Relaxed structures: amorphous Co60B20Ti10W10

A learned potential made each cell by melting and quenching, and DFT then relaxed it at 0 K.

A cell of the glass, with its volume free (20 B, 60 Co, 10 Ti and 10 W atoms), relaxed in r2SCAN:
100
Lattice="10.2288 0 0 0 10.2288 0 0 0 10.2288" pbc="T T T"
W 4.438 7.219 0.408
Co 7.877 6.745 0.476
Co 0.582 1.463 0.81
Co 3.197 3.075 0.852
Co 9.34 4.814 0.94
W 0.318 7.154 1.09
B 6.432 8.449 1.145
Co 2.193 5.395 1.164
Co 2.734 0.509 1.316
W 4.87 4.805 1.447
Co 2.574 8.444 1.364
W 7.492 0.412 1.602
B 9.587 2.929 1.588
Co 4.863 9.617 1.739
W 10.219 9.572 1.899
Co 7.636 2.949 2.003
Ti 5.207 2.055 2.152
Co 8.18 8.095 2.258
Co 7.223 5.286 2.379
B 9.045 6.22 2.431
Co 1.105 3.318 2.458
B 2.876 2.304 2.634
Co 5.758 7.16 2.56
B 1.515 1.184 2.721
Co 3.367 6.516 2.895
B 1.645 7.801 2.903
B 6.473 9.023 2.899
Co 0.968 5.776 3.145
B 6.278 3.725 3.387
Co 3.157 4.131 3.384
Co 3.664 0.735 3.515
Ti 9.675 1.538 3.523
Ti 9.219 4.296 3.649
Co 1.705 9.659 3.652
Ti 4.004 8.629 3.835
Co 5.854 0.39 3.906
Co 8.215 9.884 3.923
Ti 9.854 7.791 4.013
Co 5.204 5.323 4.106
Co 7.83 6.582 4.22
Co 4.786 2.672 4.569
B 2.614 5.608 4.621
B 7.092 4.689 4.664
W 2.101 2.012 4.836
W 7.373 2.321 4.797
Co 6.281 8.302 4.85
Co 1.815 7.382 4.877
Co 1.109 4.231 5.023
Co 0.404 9.988 5.415
Co 4.111 6.848 5.519
B 8.807 0.651 5.571
Co 4.425 0.557 5.886
Co 3.582 4.296 5.878
Co 8.498 8.579 5.923
Co 6.854 0.113 6.029
Co 10.083 2.251 6.114
Co 8.548 4.245 6.101
Co 9.799 6.259 6.055
Co 2.74 9.136 6.059
Co 5.869 4.215 6.259
Ti 7.02 6.469 6.438
B 5.681 2.149 6.497
B 3.682 2.325 6.494
Co 2.041 5.843 6.725
B 0.368 4.521 6.835
Co 0.8 8.061 6.981
Co 1.905 0.887 7.051
W 5.191 8.59 7.098
Co 1.941 3.378 7.479
B 9.019 7.51 7.511
Ti 8.199 1.42 7.649
Co 4.518 5.962 7.561
Co 9.835 9.875 7.583
Co 7.038 3.254 7.972
Co 5.784 0.857 8.067
B 6.213 5.1 8.149
Co 2.896 7.66 8.107
Co 7.491 9.111 8.105
Co 3.603 10.048 8.24
Co 9.505 3.787 8.331
Co 8.352 5.769 8.383
Co 0.312 1.642 8.584
Ti 4.524 3.289 8.556
W 0.637 6.089 8.756
Co 6.339 7.028 8.894
Co 3.021 5.244 9.201
Co 2.483 1.632 9.279
Co 9.293 8.023 9.343
Ti 1.379 9.278 9.448
B 7.172 0.406 9.545
B 5.106 5.412 9.478
Co 5.632 9.221 9.645
Co 9.16 0.108 9.834
Ti 1.031 3.638 10.024
B 2.255 7.104 10.02
Co 4.454 0.928 10.139
Co 8.701 2.436 10.09
W 7.062 4.481 10.141
Co 6.341 2.146 10.153
B 7.651 8.937 10.181

A cell of the glass, with its volume free (20 B, 60 Co, 10 Ti and 10 W atoms), relaxed in r2SCAN:
100
Lattice="10.238 0 0 0 10.238 0 0 0 10.238" pbc="T T T"
Co 7.573 1.831 0.105
Co 2.885 7.443 0.245
B 9.11 8.695 0.408
Co 0.848 9.185 0.557
Co 9.565 3.339 0.693
B 5.796 4.559 0.831
B 9.556 5.379 0.754
Co 1.388 5.219 0.885
W 1.58 1.31 0.993
Co 3.863 5.398 1.142
B 7.446 8.474 1.097
Co 9.331 0.605 1.157
Co 6.278 6.549 1.299
Co 3.11 3.182 1.422
Ti 5.494 9.791 1.495
Ti 5.813 2.399 1.672
Co 8.566 6.77 1.707
B 8.213 2.462 1.916
B 1.069 3.395 1.957
Co 7.632 4.478 2.016
B 2.637 6.648 2.027
Co 3.734 0.934 2.188
Co 9.414 8.787 2.449
Ti 2.607 9.022 2.38
Co 0.699 6.949 2.464
Co 4.532 7.363 2.567
Co 9.905 4.808 2.826
Co 9.916 2.262 2.907
W 5.213 4.55 3.014
W 7.595 0.634 3.092
B 3.972 2.723 3.114
Co 7.063 8.381 3.062
Co 0.633 0.164 3.153
W 2.394 4.786 3.273
Co 2.09 2.209 3.496
Co 6.881 6.112 3.705
B 2.41 7.029 3.817
Co 4.937 9.62 3.864
Ti 7.84 3.33 4.109
B 5.574 7.758 4.33
B 9.115 9.458 4.284
W 5.504 1.765 4.396
Ti 8.984 7.071 4.402
B 3.705 8.093 4.366
Co 0.898 8.303 4.46
Co 4.147 6.133 4.738
B 0.956 1.361 4.882
Co 3.803 3.594 4.938
Co 0.839 5.968 4.899
W 0.438 3.486 4.982
Ti 2.818 10.21 5.015
Co 9.142 1.124 5.113
B 0.467 10.023 5.199
Co 6.05 4.397 5.412
Ti 7.004 9.566 5.474
Co 6.499 6.737 5.822
Co 4.72 8.345 6.125
Co 2.498 2.161 6.244
Co 2.521 7.413 6.183
Co 9.346 9.028 6.248
Co 2.324 4.807 6.252
W 8.967 4.798 6.328
Co 7.133 2.391 6.448
B 1.188 8.93 6.498
Co 4.963 0.555 6.554
B 9.27 2.365 6.704
Co 0.634 0.695 7.004
Co 4.412 5.76 6.985
Co 0.298 6.968 7.039
Co 8.242 7.234 7.099
W 4.725 3.076 7.233
Co 8.296 0.568 7.475
Co 0.611 3.321 7.54
Co 2.93 9.961 7.471
W 6.805 5.025 7.691
B 5.932 7.19 7.729
B 2.591 3.58 7.849
Co 6.456 9.1 7.802
Co 4 7.965 8.3
Co 8.357 3.16 8.423
Co 6.252 1.205 8.453
Co 1.657 8.302 8.54
Co 2.37 1.686 8.638
Ti 2.224 5.838 8.566
Co 9.644 9.063 8.593
B 4.785 9.958 8.659
Co 9.701 5.148 8.85
Ti 9.896 1.448 9.144
B 1.466 10.235 9.168
Co 6.034 3.373 9.436
W 5.097 5.947 9.431
Ti 7.777 7.218 9.398
Co 3.737 3.844 9.517
Co 1.424 3.462 9.756
Co 7.613 9.858 9.804
Co 4.448 1.543 9.984
Co 0.173 7.049 10.025
Co 5.565 8.343 9.977
Co 7.689 4.896 10.071
Co 3.266 9.785 10.072

A cell of the glass, with its volume free (20 B, 60 Co, 10 Ti and 10 W atoms), relaxed in r2SCAN:
100
Lattice="10.2255 0 0 0 10.2255 0 0 0 10.2255" pbc="T T T"
Co 6.045 1.707 0.122
Co 8.391 3.295 0.12
W 1.286 9.802 0.054
Co 5.208 7.972 0.274
W 3.757 0.443 0.351
Co 10.128 1.537 0.368
B 1.917 2.208 0.437
B 0.92 5.377 0.358
Co 4.549 5.534 0.421
Co 7.98 7.843 0.585
Co 9.13 5.462 0.767
Co 6.483 4.004 1.042
Co 6.625 9.712 0.985
Co 9.305 9.588 1.33
W 4.083 2.834 1.432
Ti 0.478 7.345 1.42
Co 2.897 8.406 1.372
Co 2.344 4.635 1.452
Co 6.59 6.329 1.67
B 3.117 6.403 1.675
Ti 7.92 1.696 1.811
B 4.795 9.293 1.863
Ti 0.194 3.435 2.123
Co 1.829 1.369 2.293
Co 5.381 0.893 2.54
Co 4.683 7.336 2.499
B 6.15 2.984 2.745
Co 7.927 4.498 2.831
B 9.586 5.704 2.812
Co 8.296 7.26 2.834
W 4.831 4.913 2.916
Co 1.282 9.252 2.873
B 9.549 8.823 3.226
Co 7.857 9.889 3.216
Co 3.54 9.412 3.409
B 3.45 1.364 3.452
W 9.989 0.973 3.583
Co 2.697 3.69 3.556
Co 2.534 6.207 3.595
Co 0.216 7.185 4.019
Ti 6.016 8.798 3.972
Co 4.731 2.711 4.109
Co 0.478 4.791 4.188
Co 6.427 6.277 4.313
Ti 6.92 1.508 4.435
Co 6.726 3.935 4.732
Co 2.081 0.408 4.832
Co 9.044 3.043 4.773
Co 4.265 7.218 4.836
Co 4.668 0.445 5.035
Co 1.318 2.731 5.001
Co 2.16 8.18 5.122
Co 8.249 8.159 5.107
Ti 8.715 5.655 5.249
Co 0.077 9.298 5.163
B 8.399 0.018 5.337
B 3.321 1.989 5.37
B 2.214 4.725 5.392
Co 4.296 4.791 5.407
B 1.212 6.162 5.427
W 10.094 1.3 6.352
Co 6.428 7.476 6.417
W 5.345 2.708 6.484
B 2.064 1.602 6.584
B 4.841 6.319 6.555
B 8.139 3.582 6.688
Co 0.304 7.422 6.68
Co 4.143 8.615 6.665
W 6.31 9.897 6.655
Co 7.719 1.573 6.787
Co 6.665 5.101 6.782
Co 2.918 3.412 6.881
Ti 0.469 4.165 6.978
W 2.63 6.259 7.134
Co 8.868 9.432 7.189
Co 3.715 0.653 7.315
W 1.518 9.575 7.334
Co 8.453 6.888 7.433
Co 4.697 4.727 8.029
B 6.042 1.351 8.191
Co 8.707 4.766 8.31
Co 9.318 2.44 8.376
Co 4.932 7.139 8.393
B 10.2 0.49 8.591
Co 1.617 1.786 8.597
Co 6.806 3.2 8.553
B 1.427 7.768 8.642
Co 7.148 8.279 8.75
Co 4.252 2.334 8.839
Co 0.415 6.09 8.874
Co 3.247 8.771 8.944
Co 5.404 9.827 8.938
Co 9.757 8.492 9.104
Ti 2.672 4.217 9.238
Ti 7.971 0.459 9.295
Ti 6.714 5.736 9.441
B 8.835 6.72 9.414
Co 0.468 3.694 9.828
B 5.175 3.786 9.798
Co 2.569 6.659 9.954

A cell of the glass, with its volume free (20 B, 60 Co, 10 Ti and 10 W atoms), relaxed in r2SCAN:
100
Lattice="10.2337 0 0 0 10.2337 0 0 0 10.2337" pbc="T T T"
Ti 2.32 4.86 0.041
Co 4.225 6.437 0.106
Co 7.482 3.69 0.422
Co 6.702 6.061 0.419
Co 4.397 8.79 0.576
Co 2.099 8.374 0.818
Co 7.696 1.122 0.927
Co 9.051 6.898 0.85
Ti 7.127 8.63 1.067
B 10.209 8.665 1.064
Ti 3.781 2.509 1.189
B 8.467 5.095 1.427
Co 2.346 0.443 1.527
Co 5.346 0.408 1.629
Co 1.16 2.664 1.584
Co 9.979 0.333 1.689
Co 4.652 4.971 1.834
Co 0.484 5.191 1.861
B 0.569 7.218 1.917
Co 6.04 2.688 1.977
B 7.553 6.637 2.249
Co 5.49 7.187 2.186
W 8.915 2.974 2.365
W 2.798 6.734 2.506
B 8.056 10.17 2.467
Co 2.579 4.315 2.585
Co 6.791 4.823 2.771
B 3.787 0.767 2.869
Co 1.216 8.951 2.887
Co 3.945 8.967 2.957
W 8.93 8.25 3.186
Co 8.974 5.534 3.467
Co 6.433 9.328 3.509
Co 7.498 1.379 3.638
B 9.323 0.269 3.662
Co 0.882 1.141 3.658
Co 2.863 2.303 3.788
Co 0.595 3.63 3.775
B 6.5 3.043 3.905
Co 4.72 3.986 3.906
B 2.523 10.2 3.853
Co 0.79 6.774 3.992
Co 5.133 1.468 4.097
Co 4.448 6.726 4.228
Co 6.792 6.804 4.228
Co 8.198 3.586 4.775
Co 2.604 8.319 4.872
B 9.143 6.876 5.018
W 2.63 5.052 5.068
B 6.156 0.178 5.206
Ti 0.249 9.092 5.269
Co 8.185 10.153 5.315
Ti 9.532 1.778 5.453
B 6.313 3.787 5.481
Co 5.115 8.709 5.455
W 0.052 4.986 5.702
Co 2.179 0.421 5.812
Co 1.56 2.697 5.795
B 1.382 6.973 5.94
Co 7.789 8.051 5.869
Co 6.739 1.889 6.04
Co 5.207 5.295 6.021
W 4.116 2.954 6.096
W 7.707 5.551 6.334
B 6.028 7.22 6.53
B 3.432 9.242 6.605
Co 4.546 0.623 6.659
W 3.645 6.969 6.72
Co 9.751 7.104 7.057
Co 6.693 9.758 7.073
Co 1.541 8.623 7.303
B 2.645 1.64 7.367
Co 9.233 3.404 7.364
Co 9.357 9.404 7.553
Co 0.617 1.047 7.659
Co 1.597 5.989 7.673
Ti 1.476 3.6 7.939
Ti 6.371 3.653 7.875
B 5.781 1.301 7.995
Co 4.964 8.579 8.02
Co 3.749 4.856 8.076
B 9.993 5.24 8.054
W 8.044 1.19 8.257
Co 5.681 6.18 8.339
Ti 7.606 7.8 8.444
Co 4.018 2.56 8.618
Co 8.158 5.405 8.783
Ti 3.446 0.044 9.028
B 8.325 3.297 9.041
Co 2.846 7.643 9.012
Ti 0.338 7.276 9.359
Co 6.28 9.942 9.492
Co 2.048 1.844 9.629
Co 0.932 9.844 9.639
B 5.706 7.715 9.736
Co 5.862 1.963 9.918
Co 8.844 9.56 9.94
W 9.838 1.932 9.993
Co 5.166 4.241 9.996
Co 9.894 4.425 10.059
